Relaxed surfaces of NbGaZr (P63/mmc)

Miller indices refer to the conventional cell with roughly a = 4.8 Å, c = 5.7 Å. A slab's termination, or an adsorbate's site, needn't be the most stable one. Unless it was free, the lattice is the bulk crystal's, which may come from another functional.

A (10-12) slab (10 Ga, 10 Nb and 10 Zr atoms), relaxed in r2SCAN+rVV10:
30
Lattice="4.7594 0 0 0 9.9398 0 0 0 24.9795" pbc="T T F"
Zr 0 4.777 7.538
Ga 2.38 9.584 7.457
Nb 0 1.654 7.992
Ga 2.38 3.429 8.107
Nb 2.38 6.671 8.052
Zr 0 8.497 8.234
Zr 2.38 1.196 9.774
Ga 0 6.211 9.831
Nb 0 3.12 10.091
Nb 2.38 8.065 10.203
Ga 0 0.024 10.56
Zr 2.38 5.008 10.562
Ga 2.38 2.746 12.091
Zr 0 7.712 12.15
Nb 0 4.654 12.49
Nb 2.38 9.624 12.49
Zr 0 1.597 12.829
Ga 2.38 6.563 12.888
Zr 2.38 4.301 14.417
Ga 0 9.285 14.419
Nb 2.38 1.244 14.777
Nb 0 6.189 14.888
Ga 0 3.098 15.148
Zr 2.38 8.113 15.205
Zr 0 0.812 16.745
Nb 2.38 2.638 16.928
Ga 2.38 5.88 16.873
Nb 0 7.655 16.987
Zr 0 4.532 17.441
Ga 2.38 9.664 17.522

A (11-20) slab (10 Ga, 10 Nb and 10 Zr atoms), relaxed in r2SCAN+rVV10:
30
Lattice="5.5536 0 0 0 8.2435 0 0 0 24.5188" pbc="T T F"
Ga 4.165 2.582 7.368
Ga 1.388 5.662 7.368
Zr 1.388 2.83 7.516
Zr 4.165 5.413 7.516
Nb 0 0 7.643
Nb 2.777 0 7.643
Nb 0 4.122 9.841
Nb 2.777 4.122 9.841
Ga 1.388 1.379 9.863
Zr 4.165 1.403 9.894
Zr 1.388 6.84 9.894
Ga 4.165 6.864 9.863
Nb 0 0 12.259
Nb 2.777 0 12.259
Zr 1.388 2.735 12.259
Ga 4.165 2.77 12.259
Ga 1.388 5.473 12.259
Zr 4.165 5.509 12.259
Zr 4.165 1.403 14.625
Zr 1.388 6.84 14.625
Ga 1.388 1.379 14.656
Nb 0 4.122 14.678
Nb 2.777 4.122 14.678
Ga 4.165 6.864 14.656
Nb 0 0 16.876
Nb 2.777 0 16.876
Zr 1.388 2.83 17.003
Zr 4.165 5.413 17.003
Ga 4.165 2.582 17.151
Ga 1.388 5.662 17.151

A (31-40) slab (18 Ga, 18 Nb and 18 Zr atoms), relaxed in r2SCAN+rVV10:
54
Lattice="5.5536 0 0 0 17.1603 0 0 0 24.9075" pbc="T T F"
Zr 4.165 14.435 7.646
Ga 1.388 14.414 7.652
Nb 3.014 4.577 8.072
Nb 5.317 4.577 8.072
Ga 4.165 11.703 8.267
Zr 1.388 11.82 8.35
Ga 1.388 2.156 8.459
Zr 4.165 1.845 8.637
Ga 1.388 6.81 9.191
Nb 0.038 9.311 9.169
Nb 2.739 9.311 9.169
Zr 1.388 16.608 9.249
Ga 4.165 16.423 9.476
Zr 4.165 6.687 9.879
Nb 2.783 13.858 10.156
Nb 5.547 13.858 10.156
Zr 1.388 4.15 10.404
Ga 4.165 3.938 10.546
Ga 1.388 11.15 11.014
Zr 4.165 11.217 11.004
Nb 2.786 1.338 11.218
Nb 5.545 1.338 11.218
Zr 1.388 8.429 11.659
Ga 4.165 8.602 11.851
Ga 1.388 15.861 11.948
Zr 4.165 15.825 12.109
Nb 0 5.94 12.454
Nb 2.777 5.94 12.454
Zr 1.388 13.216 12.798
Ga 4.165 13.18 12.96
Ga 1.388 3.279 13.057
Zr 4.165 3.451 13.248
Nb 0.009 10.542 13.69
Nb 2.768 10.542 13.69
Zr 1.388 0.663 13.904
Ga 4.165 0.731 13.894
Ga 1.388 7.942 14.361
Zr 4.165 7.731 14.504
Nb 0.006 15.182 14.752
Nb 2.77 15.182 14.752
Zr 1.388 5.193 15.029
Ga 1.388 12.618 15.432
Nb 2.814 2.569 15.739
Nb 5.516 2.569 15.739
Ga 4.165 5.07 15.716
Zr 4.165 12.432 15.659
Zr 1.388 10.035 16.27
Ga 4.165 9.724 16.448
Zr 4.165 0.06 16.557
Ga 1.388 0.177 16.641
Nb 0.237 7.303 16.836
Nb 2.54 7.303 16.836
Zr 1.388 14.606 17.262
Ga 4.165 14.627 17.255

A (21-32) slab (16 Ga, 16 Nb and 16 Zr atoms), relaxed in r2SCAN+rVV10:
48
Lattice="7.314 0 0 -1.1199 10.9634 0 0 0 24.9635" pbc="T T F"
Ga 0.504 2.584 7.684
Zr -0.172 8.265 7.705
Nb 5.152 1.229 7.911
Zr 2.046 4.948 7.94
Nb 4.41 6.717 7.877
Ga 1.652 10.426 8.022
Ga 4.6 9.419 8.231
Zr 5.669 4.05 8.7
Nb 3.075 2.283 9.023
Nb 2.484 7.751 9.083
Zr 0.281 0.345 9.261
Ga 0.007 6.158 9.388
Ga 3.631 5.201 10.204
Zr 3.135 10.682 10.33
Nb 1.022 3.567 10.386
Nb 0.502 8.97 10.403
Zr 5.191 7.57 10.528
Ga 5.749 2.01 10.607
Ga 1.989 0.93 11.448
Nb 6.191 4.749 11.72
Zr 1.509 6.351 11.669
Nb 5.58 10.256 11.903
Zr 3.583 3.116 12.039
Ga 3.078 8.594 12.077
Zr -0.058 2.123 12.925
Ga -0.673 7.609 12.887
Nb 4.139 5.947 13.06
Nb 4.648 0.49 13.244
Zr 0.896 9.852 13.295
Ga 1.536 4.31 13.515
Ga 5.091 3.229 14.357
Zr 4.529 8.633 14.435
Nb 2.503 1.673 14.578
Zr 6.584 5.521 14.634
Nb 1.903 7.233 14.56
Ga 7.209 0.038 14.76
Ga 2.399 10.045 15.576
Zr 3.245 4.894 15.703
Nb 0.451 2.957 15.941
Nb -0.078 8.452 15.881
Zr 5.171 1.19 16.263
Ga 5.12 6.784 16.732
Ga 0.754 5.777 16.942
Zr 1.479 0.291 17.023
Nb 5.688 4.011 17.053
Nb 5.309 9.486 17.087
Ga 3.021 2.656 17.279
Zr 2.578 7.938 17.259

A (21-30) slab (28 Ga, 28 Nb and 28 Zr atoms), relaxed in r2SCAN+rVV10:
84
Lattice="5.5536 0 0 0 25.1844 0 0 0 25.9052" pbc="T T F"
Nb 3.018 25.026 7.757
Nb 5.313 25.026 7.757
Ga 1.388 22.607 7.97
Ga 4.165 19.342 8.123
Zr 4.165 22.199 8.114
Ga 1.388 9.749 8.156
Zr 4.165 9.777 8.155
Ga 4.165 6.994 8.534
Zr 1.388 19.891 8.538
Zr 1.388 7.103 8.636
Ga 1.388 2.005 9.108
Nb 2.818 17.105 9.14
Nb 5.512 17.105 9.14
Nb 0.042 4.52 9.238
Nb 2.735 4.52 9.238
Ga 1.388 14.586 9.305
Zr 4.165 14.321 9.535
Zr 4.165 1.811 9.719
Zr 1.388 11.806 9.927
Ga 4.165 11.644 10.127
Zr 1.388 24.456 10.082
Ga 4.165 24.222 10.165
Nb 2.784 8.984 10.6
Nb 5.547 8.984 10.6
Nb 0.017 21.624 10.603
Nb 2.76 21.624 10.603
Zr 4.165 18.984 11.021
Ga 1.388 18.902 11.073
Ga 1.388 6.216 11.233
Zr 4.165 6.296 11.221
Zr 1.388 16.176 11.574
Ga 4.165 16.212 11.569
Zr 1.388 3.46 11.681
Ga 4.165 3.615 11.759
Nb 2.791 13.491 12.053
Nb 5.539 13.491 12.053
Nb 2.785 0.875 12.264
Nb 5.545 0.875 12.264
Ga 1.388 10.819 12.554
Zr 4.165 10.776 12.708
Ga 1.388 23.416 12.677
Zr 4.165 23.368 12.749
Zr 1.388 8.113 13.198
Zr 1.388 20.705 13.156
Ga 4.165 20.657 13.229
Ga 4.165 8.069 13.351
Nb 0.008 18.013 13.641
Nb 2.769 18.013 13.641
Nb 0.014 5.397 13.852
Nb 2.763 5.397 13.852
Ga 1.388 15.273 14.146
Zr 4.165 15.429 14.224
Ga 1.388 2.676 14.336
Zr 4.165 2.713 14.331
Zr 1.388 12.592 14.684
Ga 4.165 12.673 14.672
Ga 4.165 25.17 14.832
Zr 1.388 25.089 14.884
Nb 0.007 9.904 15.305
Nb 2.77 9.904 15.305
Nb 2.794 22.449 15.302
Nb 5.536 22.449 15.302
Ga 1.388 19.851 15.741
Ga 1.388 7.245 15.778
Zr 4.165 19.617 15.823
Zr 4.165 7.082 15.979
Zr 1.388 17.078 16.186
Zr 1.388 4.568 16.37
Ga 4.165 4.303 16.601
Nb 2.819 14.368 16.667
Nb 5.512 14.368 16.667
Nb 0.041 1.783 16.766
Nb 2.736 1.783 16.766
Ga 4.165 16.883 16.797
Zr 4.165 11.785 17.269
Ga 1.388 11.895 17.371
Zr 4.165 24.181 17.367
Ga 4.165 9.14 17.75
Zr 1.388 9.111 17.75
Zr 1.388 21.874 17.791
Ga 1.388 24.731 17.782
Ga 4.165 21.466 17.935
Nb 0.241 19.046 18.148
Nb 2.536 19.046 18.148

A (21-31) slab (28 Ga, 28 Nb and 28 Zr atoms), relaxed in r2SCAN+rVV10:
84
Lattice="9.9398 0 0 0.6308 14.6144 0 0 0 25.4999" pbc="T T F"
Nb 0.744 14.359 7.71
Zr 7.212 6.966 7.818
Zr 7.485 14.311 7.816
Ga 4.823 5.633 8.22
Ga 5.055 12.963 8.188
Nb 2.151 12.475 8.329
Ga 9.176 12.144 8.387
Ga 8.84 4.819 8.493
Nb 1.954 5.009 8.479
Zr 6.522 3.378 8.818
Zr 6.774 10.71 8.812
Nb 3.367 3.129 8.956
Zr 0.357 2.527 9.134
Zr 0.705 9.813 9.141
Nb 3.742 10.359 9.05
Ga 2.615 7.747 9.266
Ga 2.201 0.435 9.372
Nb 5.043 0.844 9.726
Ga 8.001 1.188 9.724
Nb 5.379 8.13 9.723
Ga 8.293 8.539 9.708
Zr 10.156 6.483 10.241
Nb 6.895 5.933 10.45
Zr 10.318 13.7 10.427
Nb 7.176 13.219 10.487
Zr 4.062 12.876 10.733
Zr 3.757 5.598 10.763
Ga 1.769 11.381 11.139
Nb 8.418 3.744 11.231
Ga 1.456 4.102 11.153
Nb 8.718 11.055 11.205
Ga 5.32 3.351 11.317
Ga 5.625 10.638 11.321
Zr 3.297 9.125 11.744
Zr 3.001 1.839 11.763
Nb 9.924 1.655 11.998
Nb 10.214 8.937 11.971
Zr 6.893 1.217 12.192
Zr 7.185 8.489 12.205
Ga 8.796 6.285 12.708
Nb 1.867 6.68 12.75
Nb 2.182 13.987 12.75
Ga 5.265 14.378 12.655
Ga 4.877 7.075 12.792
Ga 9.039 13.595 12.844
Zr 6.489 4.871 13.295
Zr 6.78 12.143 13.308
Nb 3.459 4.422 13.529
Nb 3.749 11.705 13.502
Zr 0.733 11.52 13.737
Zr 0.436 4.234 13.756
Ga 8.049 2.721 14.179
Ga 8.353 10.009 14.183
Nb 4.956 2.305 14.295
Ga 2.277 9.257 14.346
Nb 5.256 9.615 14.269
Ga 1.964 1.978 14.361
Zr 9.916 7.762 14.737
Zr 9.612 0.483 14.767
Nb 6.498 0.14 15.013
Nb 6.779 7.427 15.05
Zr 3.986 14.274 15.073
Zr 3.518 6.876 15.259
Ga 5.381 4.82 15.792
Nb 8.295 5.229 15.777
Ga 5.673 12.172 15.776
Nb 8.631 12.515 15.774
Ga 1.532 12.925 16.128
Ga 1.118 5.613 16.234
Nb 9.932 3 16.449
Zr 3.029 3.546 16.359
Zr 3.376 10.832 16.366
Nb 10.307 10.23 16.544
Zr 6.899 2.65 16.688
Zr 7.151 9.982 16.682
Nb 1.78 8.351 17.021
Ga 4.833 8.54 17.007
Ga 4.497 1.215 17.113
Nb 1.583 0.884 17.171
Ga 8.618 0.396 17.312
Ga 8.851 7.727 17.28
Zr 6.462 6.394 17.682
Zr 6.819 13.663 17.684
Nb 3.62 13.615 17.79

A (22-41) slab (36 Ga, 36 Nb and 36 Zr atoms), relaxed in r2SCAN+rVV10:
108
Lattice="12.084 0 0 -5.6236 15.4983 0 0 0 25.471" pbc="T T F"
Nb 0.31 0.065 7.799
Zr 0.258 2.957 7.804
Ga -0.71 5.524 7.864
Zr -2.536 10.785 7.926
Ga -3.519 13.355 7.862
Nb 2.509 0.893 8.155
Nb -0.043 8.678 8.246
Ga 0.159 11.514 8.22
Ga 2.897 3.752 8.291
Zr 1.885 6.405 8.402
Zr -0.851 14.114 8.435
Nb 2.208 9.52 8.746
Ga 4.414 7.616 8.846
Nb 5.103 1.856 8.85
Ga 1.616 15.383 8.866
Zr 5.375 4.95 9.011
Zr 2.582 12.756 8.997
Ga 5.305 13.344 9.235
Nb 7.553 2.778 9.287
Ga 8.065 5.626 9.296
Nb 4.763 10.469 9.321
Zr 9.923 0.51 9.452
Zr 7.078 8.302 9.454
Nb 10.194 3.68 9.782
Nb 7.404 11.376 9.794
Zr -1.562 6.835 10.055
Ga 0.312 1.591 10.166
Ga -2.535 9.371 10.194
Zr -4.362 14.492 10.221
Nb 0.627 4.577 10.403
Nb -2.181 12.321 10.394
Ga 1.007 7.655 10.701
Zr 0.049 10.268 10.73
Ga -1.785 15.421 10.669
Zr 2.891 2.508 10.771
Nb 3.206 5.533 10.972
Nb 0.456 13.296 10.975
Zr 6.382 0.823 11.345
Ga 5.448 3.437 11.308
Zr 3.568 8.561 11.325
Ga 2.626 11.189 11.276
Nb 5.791 6.481 11.535
Nb 2.993 14.24 11.545
Ga 8.962 1.768 11.756
Zr 8.004 4.374 11.818
Ga 6.136 9.528 11.763
Zr 5.185 12.142 11.799
Nb 8.336 7.424 12.059
Nb 5.528 15.172 12.14
Ga -1.528 5.32 12.368
Zr -0.61 2.725 12.471
Zr -3.422 10.459 12.507
Ga -4.343 13.008 12.465
Nb -1.207 8.331 12.712
Nb 1.625 0.591 12.759
Zr 1.028 6.197 13
Ga -0.863 11.412 13.006
Zr -1.783 13.961 12.964
Ga 1.947 3.602 13.103
Nb 1.351 9.247 13.331
Nb 4.167 1.498 13.412
Zr 4.498 4.548 13.653
Ga 3.541 7.153 13.715
Zr 1.694 12.278 13.672
Ga 0.743 14.892 13.708
Nb 6.711 2.44 13.936
Nb 3.885 10.18 13.926
Zr 8.934 0.36 14.146
Zr 6.12 8.098 14.126
Ga 7.054 5.484 14.163
Ga 4.253 13.231 14.195
Nb 9.296 3.388 14.499
Nb 6.423 11.123 14.496
Zr 9.612 6.413 14.7
Zr 6.83 14.151 14.741
Ga 11.495 1.266 14.77
Ga 8.664 8.999 14.802
Nb -0.209 4.344 15.068
Nb -3.024 12.098 15.077
Zr -0.844 9.927 15.25
Ga 0.106 7.33 15.305
Ga -2.67 15.049 15.277
Zr 1.981 2.086 15.416
Nb 2.309 5.241 15.69
Nb -0.526 13.044 15.677
Zr 5.425 0.619 16.017
Zr 2.58 8.411 16.019
Ga 4.437 3.295 16.175
Nb 4.95 6.143 16.184
Ga 1.574 11.075 16.236
Nb 2.115 13.951 16.151
Zr 7.127 3.972 16.46
Zr 4.297 11.663 16.474
Ga 8.088 1.305 16.625
Nb 7.399 7.066 16.621
Ga 5.263 9.037 16.605
Nb 4.671 14.9 16.725
Zr 7.73 10.306 17.036
Zr 10.618 2.516 17.069
Nb 0.461 0.243 17.225
Ga 9.605 5.169 17.18
Nb -2.091 8.028 17.316
Ga 6.72 12.906 17.251
Zr -2.669 13.635 17.545
Ga 1.129 3.397 17.607
Ga -1.687 11.065 17.609
Zr 0.16 5.964 17.667
Nb 0.109 8.856 17.672

A (21-30) slab (14 Ga, 14 Nb and 14 Zr atoms), relaxed in r2SCAN+rVV10 with the first 14 atoms held:
42
Lattice="5.5536 0 0 0 12.5922 0 0 0 25.3859" pbc="T T F"
Ga 1.388 6.296 11.135
Zr 4.165 6.296 11.135
Zr 1.388 3.598 11.654
Ga 4.165 3.598 11.654
Nb 0 0.899 12.174
Nb 2.777 0.899 12.174
Ga 1.388 10.793 12.693
Zr 4.165 10.793 12.693
Zr 1.388 8.095 13.212
Ga 4.165 8.095 13.212
Nb 0 5.397 13.732
Nb 2.777 5.397 13.732
Ga 1.388 2.698 14.251
Zr 4.165 2.698 14.251
Nb 3.019 12.431 7.719
Nb 5.311 12.431 7.719
Ga 1.388 9.975 7.95
Zr 4.165 9.655 8.094
Ga 4.165 6.854 8.353
Zr 1.388 7.257 8.575
Ga 1.388 1.986 9.153
Nb 0.043 4.538 9.164
Nb 2.734 4.538 9.164
Zr 4.165 1.807 9.645
Ga 4.165 11.637 10.131
Zr 1.388 11.809 10.053
Nb 0.008 8.991 10.612
Nb 2.769 8.991 10.612
Zr 1.388 12.586 14.754
Ga 4.165 12.58 14.766
Nb 0.004 9.883 15.311
Nb 2.772 9.883 15.311
Ga 1.388 7.219 15.769
Zr 4.165 7.068 15.869
Zr 1.388 4.532 16.278
Ga 4.165 4.304 16.527
Nb 2.79 1.779 16.71
Nb 5.54 1.779 16.71
Zr 4.165 11.739 17.351
Ga 1.388 11.857 17.442
Ga 4.165 9.075 17.721
Zr 1.388 9.074 17.753

A (21-31) slab (14 Ga, 14 Nb and 14 Zr atoms), relaxed in r2SCAN+rVV10 with the first 18 atoms held:
42
Lattice="7.314 0 0 -0.4286 9.9305 0 0 0 24.9999" pbc="T T F"
Zr 2.174 6.257 10.5
Nb 2.668 3.221 10.625
Zr 3.163 0.185 10.75
Ga 4.283 7.901 11.25
Nb 4.777 4.865 11.375
Ga 5.271 1.829 11.5
Zr 6.391 9.545 12
Nb 6.885 6.509 12.125
Zr 0.066 3.473 12.25
Ga 1.614 1.259 12.75
Nb 1.68 8.153 12.875
Ga 2.174 5.117 13
Zr 3.723 2.903 13.5
Nb 3.788 9.797 13.625
Zr 4.283 6.761 13.75
Ga 5.831 4.546 14.25
Nb 6.325 1.51 14.375
Ga 6.391 8.405 14.5
Zr 0.349 9.635 7.646
Nb 1.304 6.828 7.809
Zr 1.584 3.433 7.945
Ga 3.16 1.184 8.152
Ga 3.652 5.267 8.387
Nb 3.074 8.276 8.371
Zr 5.206 2.984 8.95
Zr 5.86 6.854 9.161
Nb 5.199 9.823 9.201
Nb 0.519 1.595 9.844
Ga 0.005 4.61 9.791
Ga 0.607 8.458 10.055
Zr 0.682 6.215 14.906
Nb 1.103 3.097 15.208
Zr 1.281 9.895 15.265
Nb 3.289 4.817 15.826
Ga 2.835 7.685 15.997
Ga 3.551 1.897 16.094
Zr 4.811 9.591 16.479
Nb 5.451 6.553 16.62
Zr 5.782 3.326 16.754
Ga 0.15 1.18 17.12
Nb -0.014 7.959 17.132
Ga 0.618 5.04 17.279

A (31-41) slab (20 Ga, 20 Nb and 20 Zr atoms), relaxed in r2SCAN+rVV10 with the first 21 atoms held:
60
Lattice="7.314 0 0 -3.5257 13.3032 0 0 0 26.1037" pbc="T T F"
Zr -1.483 7.305 11.326
Nb 0.131 12.026 11.419
Zr 5.271 3.444 11.512
Ga 0.626 9.023 11.885
Nb 5.765 0.441 11.979
Ga 0.066 5.162 12.072
Zr 2.734 10.741 12.445
Nb 0.56 2.159 12.539
Zr 2.174 6.88 12.632
Ga -2.471 12.46 13.005
Nb 2.668 3.877 13.098
Ga 4.283 8.598 13.192
Zr 3.163 0.874 13.565
Nb 4.777 5.595 13.658
Zr -0.923 10.316 13.752
Ga 5.271 2.592 14.125
Nb -0.429 7.313 14.218
Ga 1.186 12.034 14.311
Zr 0.066 4.31 14.685
Nb 1.68 9.031 14.778
Zr 6.82 0.449 14.871
Nb 0.271 0.255 7.688
Ga 1.45 4.56 7.798
Nb 2.085 1.653 8.093
Zr 3.508 6.499 8.198
Zr 4.295 10.211 8.155
Ga -0.988 12.123 8.504
Ga -1.446 7.993 8.597
Nb 4.169 3.547 8.749
Zr 4.808 0.435 9.111
Nb -1.075 5.228 9.148
Zr 0.576 9.874 9.212
Ga -0.517 2.378 9.253
Nb 0.982 6.804 9.749
Ga 2.706 11.555 9.867
Nb 3.194 8.585 10.249
Zr 1.642 3.853 10.345
Zr 0.961 0.09 10.44
Ga 3.726 5.605 10.763
Nb -1.953 10.325 10.844
Ga 3.189 1.688 10.942
Ga 2.135 6.079 15.234
Nb 3.729 10.713 15.341
Ga 1.612 2.162 15.446
Zr 3.749 3.91 15.851
Zr 4.358 7.641 15.875
Nb -1.393 12.487 15.893
Ga -0.924 9.509 16.335
Nb 4.292 0.936 16.451
Ga -1.407 5.475 16.803
Nb 6.374 2.586 16.999
Zr 1.149 11.22 16.965
Zr 0.592 7.379 17.133
Nb 1.253 4.39 17.577
Ga 2.738 9.066 17.561
Ga 3.105 13.137 17.639
Nb 3.079 5.884 17.882
Zr 1.732 1.135 17.961
Zr -2.539 10.95 17.976
Ga 3.719 3.077 18.377

A (22-41) slab (18 Ga, 18 Nb and 18 Zr atoms), relaxed in r2SCAN+rVV10 with the first 21 atoms held:
54
Lattice="8.2435 0 0 4.1218 11.3593 0 0 0 25.1802" pbc="T T F"
Nb 4.122 7.647 10.699
Zr 6.87 9.005 10.99
Ga 9.617 9.005 10.99
Nb 4.122 10.362 11.281
Ga 2.748 0.361 11.572
Zr 5.496 0.361 11.572
Nb 8.244 1.718 11.863
Zr 2.748 3.076 12.154
Ga 5.496 3.076 12.154
Nb 8.244 4.433 12.445
Ga 2.748 5.791 12.736
Zr 5.496 5.791 12.736
Nb 8.244 7.149 13.026
Ga 5.496 8.506 13.317
Zr 10.991 8.506 13.317
Nb 8.244 9.864 13.608
Zr 5.496 11.221 13.899
Ga 10.991 11.221 13.899
Nb 4.122 1.22 14.19
Ga 1.374 2.577 14.481
Zr 6.87 2.577 14.481
Ga 5.424 3.947 7.594
Zr 2.703 3.989 7.617
Nb 8.172 5.609 7.977
Ga 2.544 6.767 7.96
Zr 5.364 6.683 8.124
Nb 8.21 8.027 8.438
Ga 5.661 9.472 8.544
Zr 11.106 9.481 8.728
Ga 6.622 0.865 9.028
Nb 8.227 10.766 9.055
Zr 1.253 0.822 9.248
Nb 4.061 2.234 9.505
Zr 6.931 3.567 9.821
Ga 1.39 3.535 9.888
Nb 4.081 4.856 10.126
Ga 6.848 6.277 10.417
Zr 9.628 6.271 10.451
Nb 4.143 3.981 14.801
Ga 6.852 5.318 15.036
Zr 9.617 5.312 14.972
Nb 4.128 6.739 15.374
Zr 6.955 8.033 15.673
Ga 9.783 8.011 15.836
Nb 4.068 9.44 15.919
Zr 9.497 10.77 16.176
Nb 8.214 0.715 16.361
Ga 6.671 10.743 16.382
Zr 2.879 2.148 16.735
Ga 5.682 2.123 16.946
Nb 8.226 3.569 17.053
Ga 2.681 4.924 17.336
Zr 5.467 4.89 17.346
Nb 8.259 5.9 17.397

A (31-40) slab (36 Ga, 36 Nb and 36 Zr atoms), relaxed in r2SCAN+rVV10 with the first 40 atoms held:
108
Lattice="5.5536 0 0 0 34.3206 0 0 0 25.2886" pbc="T T F"
Nb 0 13.86 10.93
Nb 2.777 13.86 10.93
Nb 0 31.021 10.93
Nb 2.777 31.021 10.93
Zr 1.388 3.96 11.311
Ga 4.165 3.96 11.311
Zr 1.388 21.12 11.311
Ga 4.165 21.12 11.311
Ga 1.388 11.22 11.692
Zr 4.165 11.22 11.692
Ga 1.388 28.38 11.692
Zr 4.165 28.38 11.692
Nb 0 1.32 12.073
Nb 2.777 1.32 12.073
Nb 0 18.48 12.073
Nb 2.777 18.48 12.073
Zr 1.388 8.58 12.454
Ga 4.165 8.58 12.454
Zr 1.388 25.74 12.454
Ga 4.165 25.74 12.454
Ga 1.388 15.84 12.835
Zr 4.165 15.84 12.835
Ga 1.388 33.001 12.835
Zr 4.165 33.001 12.835
Nb 0 5.94 13.216
Nb 2.777 5.94 13.216
Nb 0 23.1 13.216
Nb 2.777 23.1 13.216
Zr 1.388 13.2 13.597
Ga 4.165 13.2 13.597
Zr 1.388 30.36 13.597
Ga 4.165 30.36 13.597
Ga 1.388 3.3 13.978
Zr 4.165 3.3 13.978
Ga 1.388 20.46 13.978
Zr 4.165 20.46 13.978
Nb 0 10.56 14.359
Nb 2.777 10.56 14.359
Nb 0 27.72 14.359
Nb 2.777 27.72 14.359
Nb 3.018 34.202 7.731
Nb 5.313 34.202 7.731
Ga 4.165 7.167 7.934
Zr 1.388 7.388 7.917
Zr 1.388 24.516 7.908
Ga 4.165 24.353 7.967
Ga 1.388 31.766 8.202
Zr 4.165 14.42 8.428
Zr 4.165 31.465 8.37
Ga 1.388 14.474 8.477
Nb 0.076 4.761 8.716
Nb 2.701 4.761 8.716
Nb 0.067 21.89 8.752
Nb 2.71 21.89 8.752
Ga 1.388 2.174 8.919
Ga 4.165 28.706 8.903
Ga 4.165 11.683 8.96
Zr 1.388 11.828 9.007
Zr 1.388 29.091 9.024
Ga 1.388 19.365 9.1
Zr 4.165 2.03 9.448
Zr 4.165 19.123 9.463
Nb 0.04 9.245 9.814
Nb 2.737 9.245 9.814
Nb 0.04 26.39 9.808
Nb 2.737 26.39 9.808
Zr 1.388 16.667 10.108
Zr 1.388 33.802 10.108
Ga 4.165 16.49 10.2
Ga 4.165 33.64 10.205
Ga 1.388 6.617 10.544
Ga 1.388 23.776 10.543
Zr 4.165 6.619 10.584
Zr 4.165 23.772 10.608
Zr 1.388 0.648 14.681
Ga 4.165 0.644 14.746
Zr 1.388 17.802 14.704
Ga 4.165 17.803 14.745
Ga 1.388 7.93 15.088
Ga 1.388 25.101 15.084
Zr 4.165 7.754 15.18
Zr 4.165 24.939 15.18
Nb 2.816 15.175 15.475
Nb 5.514 15.175 15.475
Nb 2.817 32.351 15.48
Nb 5.514 32.351 15.48
Zr 1.388 5.297 15.825
Zr 1.388 22.39 15.841
Ga 4.165 5.055 16.188
Zr 4.165 12.592 16.282
Ga 1.388 12.738 16.329
Zr 4.165 29.65 16.265
Ga 4.165 22.246 16.37
Ga 1.388 30.034 16.385
Nb 2.844 2.531 16.536
Nb 5.487 2.531 16.536
Nb 2.853 19.659 16.572
Nb 5.477 19.659 16.572
Ga 4.165 9.947 16.812
Zr 1.388 10 16.861
Zr 1.388 27.276 16.919
Ga 4.165 26.975 17.086
Ga 1.388 0.067 17.321
Zr 4.165 17.033 17.372
Ga 1.388 17.254 17.355
Zr 4.165 34.225 17.38
Nb 0.241 24.539 17.557
Nb 2.536 24.539 17.557
